Relaxed surfaces of MgMnB4 (Cmmm)

Miller indices refer to the conventional cell with roughly a = 7.0 Å, b = 9.2 Å, c = 3.2 Å. A slab's termination, or an adsorbate's site, needn't be the most stable one. Unless it was free, the lattice is the bulk crystal's, which may come from another functional.

A (131) slab (40 B, 10 Mg and 10 Mn atoms), relaxed in r2SCAN:
60
Lattice="6.6241 0 0 -2.288 7.4713 0 0 0 23.804" pbc="T T F"
B 5.015 0.888 7.242
B 3.759 1.939 7.309
B 0.451 4.426 7.334
Mn 5.561 2.883 7.352
Mg 0.509 6.968 7.513
B 4.644 6.367 7.631
Mg 3.122 4.324 7.783
B -1.053 4.995 7.916
Mn 0.332 0.911 8.036
B 1.049 3.01 8.015
B 3.1 6.911 8.017
B 2.321 1.847 8.16
B -0.12 2.668 9.312
B 5.221 3.804 9.301
B 2.139 6.28 9.338
Mn 0.567 4.76 9.407
B 1.904 0.722 9.536
Mg 4.396 1.329 9.648
Mg 4.705 6.199 10.034
Mn 1.897 2.808 10.122
B 0.567 6.827 10.064
B 0.335 1.297 10.224
B 2.602 4.887 10.222
B 3.881 3.748 10.337
B 1.419 4.52 11.427
B 0.152 5.659 11.374
B 6 0.654 11.494
Mn 2.135 6.601 11.54
B 3.454 2.581 11.637
Mg -0.68 3.19 11.713
Mg 1.922 0.59 12.092
B 4.413 1.2 12.167
B 1.866 3.127 12.311
Mn 3.443 4.65 12.265
B -1.197 5.593 12.431
B 4.159 6.732 12.377
B 3.985 0.032 13.467
B 0.907 2.483 13.581
B 2.976 6.365 13.582
Mn 5.969 0.972 13.682
B 5.011 4.425 13.74
Mg 0.874 5.053 13.771
Mg 3.47 2.452 14.157
B -0.662 3.059 14.269
Mn -1.612 6.492 14.397
B 1.362 1.112 14.492
B 3.44 4.972 14.467
B 0.358 7.448 14.503
B 5.545 1.934 15.645
B 0.193 0.771 15.789
Mn 0.91 2.87 15.769
B 2.478 4.341 15.787
B 0.007 6.257 15.888
Mg 2.456 6.928 16.022
B 0.935 4.885 16.174
Mg 5.069 4.284 16.292
Mn 2.305 0.897 16.452
B 4.108 1.841 16.495
B -1.497 6.826 16.47
B 2.851 2.893 16.562

A (221) slab (40 B, 10 Mg and 10 Mn atoms), relaxed in r2SCAN:
60
Lattice="5.7992 0 0 1.4187 8.5212 0 0 0 23.8129" pbc="T T F"
B 1.328 1.119 7.309
B 2.961 1.107 7.329
Mn 2.159 3.015 7.342
B 2.105 5.291 7.315
Mg 3.598 7.239 7.45
B 5.046 5.225 7.641
Mg 5.023 2.496 7.792
B 6.532 4.572 7.93
B 3.531 4.669 7.948
Mn 6.446 6.706 7.96
B 0.132 0.207 8.084
B 4.126 0.163 8.134
B 1.234 3.52 9.276
B 3.055 3.504 9.276
B 2.087 7.662 9.369
Mn 2.157 5.469 9.476
B 5.082 7.536 9.512
Mg 2.201 1.105 9.624
Mn 5.04 0.634 10.088
Mg 5.018 4.955 10.058
B 3.538 7.083 10.076
B 6.535 6.963 10.186
B 4.136 2.595 10.311
B 5.946 2.627 10.264
B 1.253 5.892 11.409
B 3.072 5.915 11.377
B 0.677 1.56 11.504
B 3.675 1.437 11.622
Mn 2.172 7.887 11.573
Mg 2.199 3.54 11.672
Mg 5.019 7.386 12.141
B 2.125 0.968 12.191
Mn 5.046 3.039 12.24
B 5.122 0.845 12.309
B 4.146 5.011 12.436
B 5.965 5.034 12.404
B 3.082 8.331 13.501
B 7.072 8.299 13.549
B 0.683 3.963 13.627
Mn 0.76 1.771 13.725
B 3.68 3.843 13.737
Mg 2.2 5.971 13.755
Mg 3.598 1.3 14.189
B 2.136 3.39 14.301
Mn 5.061 5.457 14.336
B 5.131 3.264 14.443
B 4.163 7.422 14.537
B 5.984 7.406 14.536
B 1.673 2.242 15.679
B 5.667 2.198 15.729
Mn 0.771 4.221 15.853
B 3.687 6.257 15.864
B 6.485 6.354 15.883
Mg 2.195 8.43 16.02
B 2.172 5.702 16.172
Mg 3.62 3.687 16.363
B 2.838 1.298 16.484
B 4.471 1.286 16.503
B 5.113 5.635 16.498
Mn 5.058 7.911 16.47

A (021) slab (64 B, 16 Mg and 16 Mn atoms), relaxed in r2SCAN:
96
Lattice="6.6241 0 0 -1.046 12.0167 0 0 0 24.8115" pbc="T T F"
B 4.316 1.808 7.433
B 3.439 3.143 7.426
Mg 5.896 3.763 7.528
Mg 2.257 9.895 7.604
B 1.481 5.174 7.699
B 4.292 11.19 7.702
B 4.034 0.179 7.966
B 1.851 3.576 7.958
B 0.229 6.135 8.126
B 4.63 9.643 8.128
Mn 5.905 1.038 8.465
Mn 3.423 4.921 8.458
Mn 2.045 6.982 8.489
Mn -0.463 10.935 8.494
B 0.885 2.487 8.883
B 5.417 5.757 8.902
B 3.67 8.485 8.889
B 1.576 11.777 8.88
B 1.343 0.86 9.209
B 4.132 6.862 9.204
Mg -0.407 8.191 9.308
Mg 3.386 2.167 9.569
B 5.947 2.763 9.8
B 5.001 4.226 9.809
B 2.087 8.752 9.785
B 1.159 10.23 9.779
Mg 0.87 4.747 10.111
Mg 3.639 10.812 10.13
B 0.192 0.116 10.28
B 2.972 6.13 10.274
B 5.545 1.203 10.632
B 3.426 4.523 10.636
B 1.699 7.214 10.639
B -0.41 10.52 10.638
Mn 0.895 2.025 11.069
Mn 5.004 5.977 11.07
Mn 3.687 8.036 11.068
Mn 1.17 11.968 11.071
B 4.191 0.776 11.593
B 2.468 3.479 11.598
B 0.359 6.781 11.603
B 5.257 9.482 11.598
B 2.916 1.86 11.923
B 5.704 7.869 11.906
Mg 5.011 3.204 12.115
Mg 1.169 9.197 12.103
B 0.877 3.745 12.406
B -0.069 5.227 12.407
B 3.664 9.752 12.403
B 2.718 11.234 12.404
Mg 2.426 5.782 12.707
Mg 5.207 11.774 12.695
B 1.725 1.101 12.887
B 4.515 7.109 12.905
B 0.45 2.186 13.218
B 4.962 5.496 13.212
B 3.236 8.197 13.207
B 1.126 11.5 13.212
Mn 3.745 0.937 13.742
Mn 2.424 3.01 13.74
Mn -0.093 6.942 13.742
Mn 5.215 9.002 13.74
B 5.72 1.758 14.178
B 4.005 4.459 14.172
B 1.896 7.764 14.172
B 0.168 10.456 14.175
B 4.449 2.846 14.53
B 0.623 8.848 14.536
Mg -0.045 4.166 14.68
Mg 2.725 10.231 14.7
B 5.317 0.198 15.011
B 2.436 4.748 15.031
B 1.507 6.227 15.025
B 5.218 10.752 15.001
Mg 1.254 0.795 15.241
Mg 4.001 6.788 15.503
B 3.297 2.102 15.602
B -0.538 8.116 15.607
B 3.755 0.475 15.927
B 2.019 3.202 15.931
B -0.075 6.493 15.921
B 4.801 9.222 15.908
Mn 5.359 1.924 16.345
Mn 4.058 4.043 16.316
Mn 1.549 7.996 16.321
Mn 0.171 10.057 16.353
B 5.588 5.336 16.682
B 3.366 8.844 16.685
B 0.606 2.782 16.846
B 1.743 11.402 16.85
B 5.927 3.789 17.109
B 2.113 9.804 17.111
Mg 1.338 5.083 17.207
Mg 4.323 11.215 17.282
B 0.327 1.155 17.379
B 0.153 11.834 17.383

A (010) slab (24 B, 6 Mg and 6 Mn atoms, net moment 0.2 μB), relaxed in r2SCAN:
36
Lattice="3.2013 0 0 0 7.128 0 0 0 27.0595" pbc="T T F"
Mg 0 0.001 7.164
B 1.601 1.878 7.607
B 1.601 5.248 7.604
B 1.601 3.565 7.896
Mn 0 2.348 8.936
Mn 0 4.776 8.944
B 1.601 0.865 9.022
B 1.601 6.262 9.019
B 1.601 3.564 9.755
B 1.601 1.985 10.408
B 1.601 5.142 10.41
Mg 0 0.001 10.732
Mg 0 3.564 11.699
B 1.601 1.616 12.08
B 1.601 5.514 12.08
B 1.601 0.001 12.665
Mn 0 1.235 13.53
B 1.601 2.691 13.53
B 1.601 4.439 13.53
Mn 0 5.895 13.53
B 1.601 0.001 14.395
B 1.601 1.616 14.98
B 1.601 5.514 14.98
Mg 0 3.564 15.361
Mg 0 0.001 16.328
B 1.601 5.142 16.65
B 1.601 1.985 16.651
B 1.601 3.564 17.304
B 1.601 0.865 18.038
B 1.601 6.262 18.04
Mn 0 2.348 18.124
Mn 0 4.776 18.115
B 1.601 3.565 19.163
B 1.601 1.878 19.453
B 1.601 5.248 19.456
Mg 0 0.001 19.895
